Relaxed surfaces of Sr5La6Nb4O24 (I41/a)

Miller indices refer to the conventional cell with roughly a = 11.6 Å, c = 16.7 Å. A slab's termination, or an adsorbate's site, needn't be the most stable one. Unless it was free, the lattice is the bulk crystal's, which may come from another functional.

A (100) slab (24 La, 16 Nb, 96 O and 20 Sr atoms), relaxed in r2SCAN with the first 58 atoms held:
156
Lattice="11.6395 0 0 0 16.4727 0 0 0 27.5937" pbc="T T F"
Sr 11.443 2.243 11.672
La 2.612 7.686 11.715
La 8.432 8.787 11.715
Sr 5.623 14.229 11.672
O 8.849 2.181 11.843
O 3.03 14.292 11.843
Sr 6.356 1.875 12.011
Sr 0.536 14.598 12.011
Nb 2.91 4.118 12.208
Nb 8.73 4.118 12.208
Nb 2.91 12.354 12.208
Nb 8.73 12.354 12.208
Sr 11.103 6.361 12.405
Sr 5.284 10.111 12.405
O 8.61 6.056 12.573
O 2.79 10.417 12.573
La 3.208 0.55 12.701
Sr 6.017 5.993 12.744
Sr 0.197 10.48 12.744
La 9.027 15.922 12.701
O 1.967 2.614 13.136
O 1.639 5.342 13.077
O 7.458 11.131 13.077
O 7.787 13.859 13.136
O 7.279 3.713 13.593
O 10.085 3.959 13.64
O 4.265 12.514 13.64
O 1.459 12.76 13.593
O 4.435 7.831 13.667
O 10.255 8.642 13.667
O 10.77 1.224 13.847
O 4.074 4.593 13.8
O 1.432 8.077 13.763
O 7.251 8.395 13.763
O 9.894 11.88 13.8
O 4.951 15.249 13.847
O 7.411 0.475 13.954
O 1.592 15.998 13.954
O 4.892 1.504 14.176
O 10.711 14.968 14.176
La 0.493 3.568 14.82
La 6.312 12.905 14.82
O 11.274 6.299 14.998
O 5.454 10.174 14.998
Nb 0 0 15.118
Nb 5.82 0 15.118
La 8.73 2.283 15.118
Sr 8.73 6.177 15.118
La 2.91 6.401 15.118
Nb 0 8.236 15.118
Nb 5.82 8.236 15.118
La 8.73 10.071 15.118
Sr 2.91 10.295 15.118
La 2.91 14.189 15.118
O 6.185 6.299 15.238
O 0.365 10.174 15.238
La 5.327 3.568 15.416
La 11.147 12.905 15.416
O 0.146 6.971 7.936
O 5.965 9.502 7.936
O 9.723 4.37 8.316
O 3.903 12.103 8.316
O 4.02 0.03 8.412
O 3.03 3.994 8.42
O 8.85 12.479 8.42
O 9.84 16.442 8.412
O 6.019 6.581 8.498
O 0.199 9.892 8.498
O 0.298 1.839 8.881
La 0.438 4.749 8.909
La 6.258 11.723 8.909
O 6.118 14.633 8.881
O 6.424 1.657 8.957
O 0.604 14.816 8.957
Sr 8.817 2.222 9.19
Sr 2.997 14.251 9.19
Nb 11.486 0.011 9.305
La 2.714 1.911 9.349
La 8.499 5.858 9.322
Nb 0.002 8.135 9.339
Nb 5.822 8.338 9.339
La 2.679 10.614 9.322
La 8.534 14.562 9.349
Nb 5.667 16.462 9.305
La 4.917 4.651 9.361
La 10.737 11.822 9.361
O 9.911 7.802 10.053
O 4.091 8.671 10.053
O 0.857 6.619 10.368
O 6.676 9.853 10.368
O 7.306 4.266 10.67
O 6.907 7.365 10.735
O 1.087 9.108 10.735
O 1.486 12.207 10.67
O 1.593 0.384 10.753
O 1.588 3.762 10.777
O 7.408 12.711 10.777
O 7.413 16.088 10.753
O 10.178 4.5 10.929
O 4.358 11.972 10.929
O 4.796 0.063 10.965
O 10.616 16.409 10.965
O 4.119 2.845 11.21
O 3.91 5.602 11.211
O 9.73 10.87 11.211
O 9.938 13.627 11.21
O 1.002 1.492 16.069
O 6.822 14.98 16.069
O 10.084 0.475 16.337
O 7.59 4.114 16.252
O 1.77 12.358 16.252
O 4.264 15.998 16.337
O 6.624 1.359 16.39
O 0.804 15.114 16.39
O 1.637 4.742 16.451
O 1.439 7.872 16.497
O 4.341 8.068 16.513
O 10.161 8.405 16.513
O 7.259 8.601 16.497
O 7.457 11.731 16.451
O 10.159 3.78 16.714
O 4.108 4.907 16.692
O 9.927 11.566 16.692
O 4.339 12.693 16.714
La 2.461 0.455 17.644
Sr 11.449 6.06 17.65
Sr 5.629 10.413 17.65
La 8.281 16.018 17.644
Nb 8.418 4.131 17.928
Nb 2.598 12.341 17.928
Sr 5.61 6.335 17.954
Sr 11.429 10.137 17.954
Nb 2.706 4.287 18.062
Nb 8.526 12.185 18.062
Sr 11.136 2.102 18.234
O 3.622 2.591 18.187
O 9.442 13.881 18.187
Sr 5.316 14.37 18.234
O 9.036 5.93 18.251
O 3.216 10.543 18.251
O 8.681 2.345 18.57
La 2.602 8.156 18.615
La 8.421 8.316 18.615
O 2.861 14.128 18.57
O 1.051 3.954 18.827
O 6.758 4.314 18.789
O 0.939 12.158 18.789
O 6.871 12.519 18.827
Sr 6.033 2.003 18.854
Sr 0.213 14.47 18.854
O 0.809 0.245 19.006
O 3.257 5.833 18.992
O 9.077 10.64 18.992
O 6.629 16.227 19.006
O 0.572 8.096 19.095
O 6.392 8.376 19.095

A (100) slab (24 La, 16 Nb, 96 O and 20 Sr atoms), relaxed in r2SCAN with the first 60 atoms held:
156
Lattice="11.6395 0 0 0 16.4727 0 0 0 27.2795" pbc="T T F"
O 0.928 1.504 11.672
O 6.748 14.968 11.672
O 10.048 0.475 11.894
O 4.228 15.998 11.894
O 6.689 1.224 12.001
O 1.746 4.593 12.048
O 7.566 11.88 12.048
O 0.869 15.249 12.001
O 4.388 8.077 12.085
O 10.208 8.395 12.085
O 7.375 3.959 12.208
O 1.385 7.831 12.181
O 7.204 8.642 12.181
O 1.555 12.514 12.208
O 10.181 3.713 12.255
O 4.361 12.76 12.255
O 3.852 2.614 12.712
O 9.672 13.859 12.712
O 4.181 5.342 12.771
O 10.001 11.131 12.771
La 2.612 0.55 13.147
Sr 11.443 5.993 13.104
Sr 5.623 10.48 13.104
La 8.432 15.922 13.147
O 8.849 6.056 13.274
O 3.03 10.417 13.274
Sr 6.356 6.361 13.443
Sr 0.536 10.111 13.443
Nb 2.91 4.118 13.64
Nb 8.73 4.118 13.64
Nb 2.91 12.354 13.64
Nb 8.73 12.354 13.64
Sr 11.103 1.875 13.837
Sr 5.284 14.598 13.837
O 8.61 2.181 14.005
O 2.79 14.292 14.005
La 3.208 7.686 14.132
La 9.027 8.787 14.132
Sr 6.017 2.243 14.176
Sr 0.197 14.229 14.176
O 1.639 2.894 14.509
O 7.458 13.578 14.509
O 1.967 5.622 14.568
O 7.787 10.85 14.568
O 7.279 4.523 15.024
O 1.459 11.949 15.024
O 4.435 0.405 15.099
O 10.085 4.277 15.071
O 4.265 12.195 15.071
O 10.255 16.067 15.099
O 1.432 0.159 15.195
O 4.074 3.643 15.231
O 9.894 12.829 15.231
O 7.251 16.314 15.195
O 10.77 7.013 15.278
O 4.951 9.46 15.278
O 7.411 7.762 15.386
O 1.592 8.711 15.386
O 4.892 6.732 15.607
O 10.711 9.741 15.607
O 1.304 11.798 6.774
O 4.152 11.466 6.928
O 9.055 14.025 7.055
Nb 2.794 12.479 7.468
Nb 8.763 12.442 7.898
Sr 5.671 9.953 8.144
Sr 11.202 6.353 8.217
Sr 6.43 5.413 8.445
O 8.988 5.41 8.441
Sr 0.19 10.249 8.386
O 7.063 11.98 8.382
La 3.032 0.858 8.467
La 9.307 15.917 8.508
O 1.777 2.36 8.78
O 1.402 5.213 8.966
O 9.982 11.76 9.14
O 9.814 4.394 9.166
O 4.565 8.061 9.281
O 1.42 8.276 9.332
O 10.33 8.585 9.304
O 2.596 12.278 9.279
O 10.653 1.12 9.402
O 4.371 4.85 9.385
O 7.276 8.665 9.426
O 7.469 0.202 9.544
O 7.028 3.432 9.483
O 4.922 14.864 9.635
O 1.603 15.93 9.583
O 4.769 1.319 9.856
O 10.612 14.876 9.953
La 0.462 3.612 10.212
La 2.879 6.254 10.301
O 5.388 10.459 10.508
La 8.556 2.393 10.649
La 6.116 12.859 10.56
O 11.281 6.367 10.662
Nb 5.84 8.142 10.706
La 8.792 9.857 10.742
Nb 5.862 16.411 10.67
Nb 0 0.072 10.769
Sr 8.85 6.087 10.825
O 6.372 6.353 10.773
Nb 0.094 8.23 10.764
O 0.312 10.283 10.822
Sr 2.957 10.028 10.851
La 2.841 14.335 10.907
La 5.219 3.523 10.964
La 11.06 12.829 11.152
La 0.579 4.593 16.128
La 6.42 11.76 16.316
Sr 8.682 1.791 16.428
La 8.799 6.098 16.373
La 2.847 1.621 16.537
O 11.328 2.047 16.458
Nb 0 8.308 16.511
Sr 2.79 14.323 16.455
O 5.268 14.589 16.506
Nb 11.546 16.466 16.516
Nb 5.777 8.175 16.609
La 3.084 10.63 16.63
O 0.359 14.603 16.618
Nb 5.799 16.378 16.573
La 5.524 4.622 16.719
O 6.251 2.222 16.772
La 8.761 14.491 16.979
La 11.178 11.848 17.067
O 1.028 6.64 17.326
O 6.87 9.556 17.424
O 6.717 6.628 17.645
O 10.036 7.694 17.697
O 4.17 8.439 17.735
O 4.611 11.668 17.796
O 10.22 0.039 17.947
O 4.363 0.428 17.854
O 0.987 9.357 17.878
O 7.269 13.086 17.895
O 1.31 0.348 17.976
O 9.043 4.042 18.001
O 7.075 16.298 17.998
O 1.657 3.524 18.139
O 1.825 12.631 18.113
O 10.237 13.449 18.314
O 9.863 10.596 18.5
La 2.332 7.681 18.772
La 8.608 9.095 18.813
O 2.651 13.646 18.839
Sr 5.209 13.649 18.835
Sr 11.449 2.013 18.893
O 4.576 3.744 18.898
Sr 5.968 1.717 19.136
Sr 0.437 14.589 19.063
Nb 2.876 4.206 19.382
Nb 8.846 4.243 19.812
O 2.584 5.788 20.224
O 7.487 3.23 20.351
O 10.336 3.561 20.505

A (112) slab (24 La, 16 Nb, 96 O and 20 Sr atoms), relaxed in r2SCAN with the first 62 atoms held:
156
Lattice="11.6437 0 0 0 16.4607 0 0 0 27.196" pbc="T T F"
La 8.447 0.559 11.663
Sr 0.243 5.933 11.653
O 8.486 14.351 11.83
Sr 6.325 10.048 11.913
O 4.853 12.061 11.944
La 5.67 6.173 11.991
La 11.492 10.288 11.991
O 2.368 10.397 12.028
O 2.766 2.145 12.075
Nb 2.917 4.115 12.15
Nb 8.739 4.115 12.15
Nb 2.917 12.346 12.15
Nb 8.739 12.346 12.15
O 3.068 6.086 12.224
La 0.165 2.058 12.308
O 3.467 14.294 12.271
La 5.987 14.403 12.308
O 0.982 12.63 12.355
Sr 11.153 14.643 12.386
O 8.993 10.34 12.469
Sr 5.592 2.298 12.646
La 9.031 7.671 12.636
La 2.911 8.368 12.934
O 0.213 7.946 13.125
O 9.404 2.602 13.216
O 7.026 4.418 13.192
O 9.81 5.438 13.206
O 1.213 4.162 13.282
O 6.872 7.928 13.346
O 7.234 12.4 13.431
O 1.139 16.414 13.356
O 9.987 12.689 13.642
O 7.111 16.407 13.554
O 4.337 0.343 13.814
O 4.045 3.942 13.762
O 10.039 16.287 13.934
O 4.773 9.553 13.99
O 3.046 12.356 14.148
O 4.764 6.717 14.397
O 11.53 10.179 14.511
La 5.344 11.786 14.769
O 5.511 14.456 14.807
Sr 2.959 14.921 14.761
O 11.578 1.97 14.91
O 9.653 8.24 14.933
Sr 9.041 10.806 15.021
Nb 0.008 0 15.06
Nb 5.83 0 15.06
Sr 2.919 2.058 15.06
La 10.868 4.253 15.067
Sr 2.62 5.654 15.1
Nb 0.008 8.23 15.06
Nb 5.83 8.23 15.06
La 0.793 12.208 15.054
Sr 8.741 14.403 15.06
O 2.007 8.22 15.188
O 0.083 14.49 15.211
O 6.15 2.005 15.314
Sr 8.702 1.539 15.36
La 6.317 4.674 15.352
O 0.131 6.282 15.61
O 6.897 9.744 15.724
O 10.408 8.525 7.786
Sr 3.409 1.724 7.999
O 4.247 3.885 8.097
O 4.058 8.069 8.092
O 10.185 12.4 8.159
O 5.843 1.426 8.271
O 10.788 1.54 8.332
O 8.383 4.389 8.258
O 10.976 15.088 8.342
La 10.408 3.771 8.753
O 6.252 14.411 8.759
Sr 8.469 6.703 8.886
O 7.273 8.783 8.928
Sr 9.233 10.47 9.005
La 6.245 3.732 9.053
Sr 8.7 14.103 9.051
O 4.052 16.062 9.148
Sr 3.208 5.748 9.166
O 10.939 6.169 9.203
Nb 11.391 8.068 9.245
Nb 5.471 8.282 9.215
La 0.314 12.966 9.244
Nb 5.99 16.284 9.227
Nb 11.545 0.115 9.291
O 1.57 1.014 9.435
O 5.086 10.291 9.371
O 5.863 6.377 9.467
Sr 2.666 9.803 9.517
La 5.156 12.449 9.531
O 7.922 16.368 9.528
O 0.249 10.104 9.635
O 1.552 7.658 9.8
O 2.851 12.334 10.085
O 0.923 15.059 10.416
O 1.779 4.32 10.589
O 7.427 12.058 10.587
O 10.162 8.362 10.678
O 10.256 12.322 10.914
O 10.678 0.43 10.995
O 10.377 3.766 11.044
O 5.773 0.04 11.138
O 7.634 2.809 11.096
O 4.673 4.147 11.095
O 4.782 8.282 11.064
O 8.12 5.839 11.214
La 2.834 16.282 11.17
O 8.575 4.102 15.887
O 6.93 6.868 16.077
O 1.619 0.221 16.234
O 7.721 12.625 16.344
O 1.696 3.662 16.437
O 7.398 16.074 16.365
O 4.596 0.017 16.592
O 10.43 0.046 16.727
O 4.752 8.442 16.73
O 4.5 4.162 16.88
O 1.792 11.045 16.908
O 4.717 12.116 16.901
O 10.522 12.324 16.915
O 2.21 13.799 16.874
O 11.327 8.587 16.951
La 8.668 8.068 17.254
O 10.675 3.823 17.455
La 2.557 8.899 17.454
O 2.78 6.021 17.695
Sr 5.859 14.138 17.655
La 5.734 2.102 17.848
Nb 8.795 4.182 17.755
La 0.018 14.339 17.798
Sr 0.317 1.819 17.858
Nb 2.746 4.039 17.91
Nb 8.684 12.356 17.914
O 8.506 2.246 18.137
O 6.89 4.393 18.058
Sr 5.46 6.494 18.132
O 8.991 10.463 18.062
La 5.922 10.324 18.199
Nb 2.869 12.357 18.158
O 9.347 5.959 18.293
La 0.294 6.289 18.3
O 3.385 2.206 18.392
La 3.005 16.012 18.392
Sr 11.525 10.482 18.505
O 9.28 14.113 18.539
La 8.484 16.385 18.527
O 6.887 8.327 18.653
O 3.637 10.66 18.833
O 7.117 12.332 18.947
O 3.834 13.847 18.948
O 6.365 0.178 18.957
O 0.913 16.146 18.978
O 1.103 8.142 19.106
O 1.231 12.542 19.077
O 1.401 4.21 19.17

A (101) slab (24 La, 16 Nb, 96 O and 20 Sr atoms), relaxed in r2SCAN with the first 91 atoms held:
156
Lattice="11.6395 0 0 -5.8197 10.085 0 0 0 34.7059" pbc="T T F"
La -0.493 7.009 12.176
O 4.951 9.829 12.247
La 9.027 1.854 12.335
O 7.566 5.583 12.418
O -0.928 9.41 12.354
Sr 0.536 3.334 12.537
Sr 5.623 3.83 12.472
O 3.03 3.681 12.575
O -1.639 4.554 12.576
La 2.91 8.23 12.674
O 7.411 0.294 12.767
O 1.555 6.008 12.914
O 4.361 6.182 13.095
O 1.592 1.069 13.315
O 4.951 1.743 13.66
O 7.787 3.288 13.882
O 6.748 8.322 13.893
Nb 0 0.01 13.992
Nb 5.82 0.01 13.992
Nb -2.91 5.052 13.992
Nb 2.91 5.052 13.992
O -0.928 1.782 14.09
O -1.967 6.816 14.102
O 0.869 8.362 14.324
O 4.228 9.035 14.668
O 1.459 3.922 14.889
O 4.265 4.096 15.069
O -1.592 9.811 15.216
La 2.91 1.874 15.309
O 7.458 5.55 15.408
O 2.79 6.424 15.408
Sr 5.284 6.771 15.447
Sr 0.197 6.274 15.512
O 6.748 0.694 15.629
O -1.746 4.522 15.566
La -3.208 8.25 15.648
O 0.869 0.276 15.736
La 6.312 3.096 15.807
La -0.493 2.752 16.294
La 2.612 9.149 16.283
O 9.672 1.001 17.119
O -1.385 7.243 17.326
O 4.361 2.162 17.38
O 1.555 2.39 17.484
O 5.454 5.223 17.529
O 7.251 7.388 17.546
Sr 2.91 5.055 17.556
Sr -0.536 9.833 17.611
O 7.566 3 17.719
O 0.365 5.085 17.724
La -2.91 5.238 17.686
O 1.432 7.648 17.73
O 4.435 7.905 17.794
O -3.03 9.986 17.925
Sr -5.623 9.938 18.101
O 7.458 0.193 18.748
Nb 2.91 1.694 18.745
Nb 8.73 1.694 18.745
O -1.639 3.195 18.741
Nb 0 6.736 18.745
Nb 5.82 6.736 18.745
Sr 5.623 3.535 19.389
O 3.03 3.487 19.564
O 7.204 5.568 19.696
O 9.894 0.388 19.771
O -1.432 5.824 19.76
La 2.91 8.235 19.804
O -0.365 8.388 19.765
Sr 0.536 3.639 19.878
O 4.388 6.084 19.943
Sr -2.91 8.418 19.933
O 4.265 0.998 20.006
O 6.185 8.25 19.961
O 1.459 1.226 20.109
O 1.385 6.23 20.164
O 7.787 2.387 20.371
La 6.312 0.636 21.195
La 9.027 4.323 21.206
La 11.147 0.292 21.682
O 4.951 3.112 21.753
La 3.208 5.222 21.841
O -0.928 2.693 21.86
O 1.746 8.951 21.924
Sr 6.356 6.702 22.042
Sr -0.197 7.199 21.978
O -2.79 7.049 22.081
O 4.181 7.923 22.082
La 2.91 1.513 22.18
O 1.592 3.662 22.273
O -4.265 9.377 22.42
O -1.459 9.55 22.601
La 2.47 1.756 8.04
O -0.009 1.777 8.09
Sr 8.794 2.104 8.089
O 1.419 4.031 8.118
O -4.098 9.302 8.071
Sr 5.547 6.178 8.215
O 6.476 1.602 8.311
O 4.24 3.454 8.253
O 7.156 4.301 8.263
Sr 0.129 6.297 8.276
O 3.11 6.622 8.294
O 1.026 8.474 8.283
O -1.501 4.242 8.454
O 3.365 9.913 8.848
Nb 5.861 3.134 9.161
Nb -0.003 3.358 9.235
Nb 2.652 8.203 9.171
O 3.776 0.137 9.432
Nb -3.106 8.589 9.481
O 7.327 6.988 9.594
Sr 11.383 0.092 9.841
O -1.625 7.317 9.858
Sr 6.103 -0.001 10.097
O 1.795 2.293 10.149
Sr 2.936 4.742 10.135
La 8.544 4.989 10.177
O 5.494 4.95 10.303
O 0.365 4.932 10.429
O 7.754 2.86 10.541
O 4.191 7.836 10.501
O -0.955 2.338 10.642
O 5.105 2.244 10.722
O 1.516 7.999 10.808
O -3.973 9.187 11.023
La 3.275 1.129 11.683
La 6.155 7.293 11.71
O 7.34 4.426 22.781
O -0.919 5.092 23.182
O 6.715 1.628 23.464
Nb -0.045 3.357 23.462
Nb 5.855 3.425 23.471
O 1.958 6.682 23.49
Nb 2.933 8.34 23.544
Nb -2.853 8.379 23.527
O 4.814 5.13 23.6
O 9.795 0.097 23.679
O 0.843 1.664 23.949
O 4.211 2.372 24.288
O -1.272 7.623 24.423
O 7.379 7.279 24.471
O -1.668 3.002 24.631
Sr 5.21 0.019 24.773
La -2.735 5.278 24.828
La 8.465 1.392 24.894
O 1.701 9.189 24.907
Sr 6.158 9.459 24.851
O -3.037 9.818 24.921
O 0.985 4.16 24.991
O 4.22 7.785 24.959
O 6.65 3.885 25.286
La 0.554 6.353 25.504
La 2.507 2.717 25.705
La 5.043 5.757 25.756
O -1.25 5.629 26.401
O 3.394 4.584 26.55

A (110) slab (24 La, 16 Nb, 96 O and 20 Sr atoms), relaxed in r2SCAN with the first 75 atoms held:
156
Lattice="11.6437 0 0 -0.0085 11.6437 0 0 0 31.91" pbc="T T F"
Sr 6.312 8.969 12.239
O 5.748 0.151 12.392
O 11.517 6.371 12.37
O 0.311 11.39 12.427
Sr 8.733 0 12.479
La 5.978 2.752 12.479
O 8.98 8.413 12.532
La 11.479 8.891 12.479
O 8.58 2.985 12.567
O 2.355 8.854 12.588
Sr 11.405 2.414 12.719
O 3.573 1.845 13.024
Sr 9.028 5.861 12.998
O 1.838 3.967 13.214
La 5.331 6.113 13.978
O 4.622 3.954 14.234
O 7.479 10.225 14.194
O 4.84 8.938 14.253
O 9.859 1.299 14.363
La 0.78 5.828 14.399
Nb 2.909 2.911 14.537
Nb 8.731 2.911 14.537
O 10.435 4.043 14.49
O 3.034 6.734 14.547
Nb 2.905 8.733 14.537
Nb 8.726 8.733 14.537
O 10.232 10.014 14.483
O 2.775 10.732 14.527
O 7.027 1.779 14.584
O 7.221 7.451 14.591
O 7.603 4.523 14.711
La 5.029 11.637 14.675
O 1.196 1.868 14.839
O 0.969 8.527 14.821
O 9.974 7.24 14.88
La 0.478 11.352 15.096
O 3.98 1.855 15.86
O 2.244 3.977 16.05
Sr 8.424 11.604 16.076
Sr 6.056 3.408 16.355
O 8.881 2.837 16.507
O 3.454 8.611 16.486
O 8.473 9.052 16.542
La 11.483 3.069 16.595
Sr 8.729 5.822 16.595
O 5.498 6.075 16.647
La 5.974 8.574 16.595
O 0.07 5.671 16.682
O 5.935 11.094 16.704
Sr 11.141 8.496 16.835
O 10.577 0.664 17.139
Sr 2.946 6.122 17.113
O 1.048 10.573 17.329
La 3.201 2.425 18.093
O 1.041 1.714 18.35
O 7.311 4.575 18.309
O 6.026 1.935 18.368
O 10.027 6.949 18.479
La 2.911 9.517 18.514
O 7.098 7.328 18.598
O 1.126 7.527 18.605
O 7.812 11.516 18.642
Nb 0 0 18.652
Nb 5.822 0 18.652
O 3.823 0.128 18.662
O 10.509 4.117 18.699
O 4.537 4.316 18.706
Nb -0.004 5.822 18.652
Nb 5.818 5.822 18.652
La 8.725 2.127 18.79
O 1.609 4.695 18.826
O 5.609 9.708 18.937
O 4.324 7.068 18.995
O 10.594 9.93 18.955
La 8.435 9.219 19.211
Sr 2.549 5.721 8.047
O 2.718 8.799 8.141
O 8.177 9.181 8.102
O 9.598 2.538 8.308
Sr 0.421 9.264 8.291
O 2.677 3.369 8.431
O 0.16 5.323 8.441
O 5.694 11.352 8.407
O 11.638 0.122 8.453
La 5.986 8.938 8.518
La 0.186 2.724 8.551
Sr 5.177 2.884 8.725
Sr 3.084 11.233 8.66
Sr 8.848 0.101 8.772
O 4.611 6.602 9.052
O 6.81 4.69 9.185
O 11.602 7.743 10.024
La 9.076 8.187 9.986
La 8.743 3.575 10.122
O 4.209 1.135 10.23
O 6.936 1.683 10.241
O 6.873 7.531 10.188
O 1.5 10.278 10.241
Nb 11.604 5.79 10.299
Nb 5.836 0.052 10.381
O 1.962 5.768 10.416
Nb 5.833 5.824 10.417
O 9.612 5.833 10.415
O 1.302 1.478 10.508
La 2.994 7.996 10.518
O 4.643 9.944 10.451
O 10.345 10.154 10.458
O 7.389 10.505 10.516
Nb 0.014 11.638 10.464
O 10.147 1.182 10.728
O 11.484 3.832 10.651
O 4.756 4.087 10.771
La 2.591 3.445 11.014
O 4.765 6.93 11.78
O 6.802 5.192 12.007
Sr 2.861 11.342 12.05
O 10.603 1.017 20.055
O 1.127 10.835 20.063
Sr 8.787 5.469 20.209
Sr 0.351 3.144 20.478
O 5.672 0.445 20.622
O 3.222 2.508 20.613
La 5.717 3.025 20.615
O 8.138 3.137 20.746
O 6.167 5.615 20.698
O 11.585 6.005 20.652
La 0.167 8.586 20.726
O 2.881 8.722 20.794
Sr 2.891 5.868 20.858
O 9.293 7.712 20.945
Sr 5.618 8.303 21
Sr 3.099 11.626 21.251
O 7.613 9.878 21.75
O 10.192 3.965 22.115
O 1.36 1.602 22.222
O 4.369 4.158 22.334
O 10.326 9.746 22.289
La 11.212 0.186 22.354
Nb 2.925 2.807 22.479
O 6.798 2.13 22.635
O 1.388 7.411 22.59
Nb 8.85 8.428 22.578
O 4.449 9.958 22.641
Nb 8.584 2.966 22.692
O 1.657 4.283 22.688
Nb 2.878 8.739 22.664
La 6.274 11.561 22.736
O 4.144 7.187 22.835
O 7.177 7.523 22.908
O 1.638 10.137 22.868
La 11.444 5.704 23.051
O 3.961 1.48 23.227
La 5.943 5.65 23.222
O 9.441 1.429 23.341
O 7.939 4.368 23.715
O 9.892 7.393 23.717
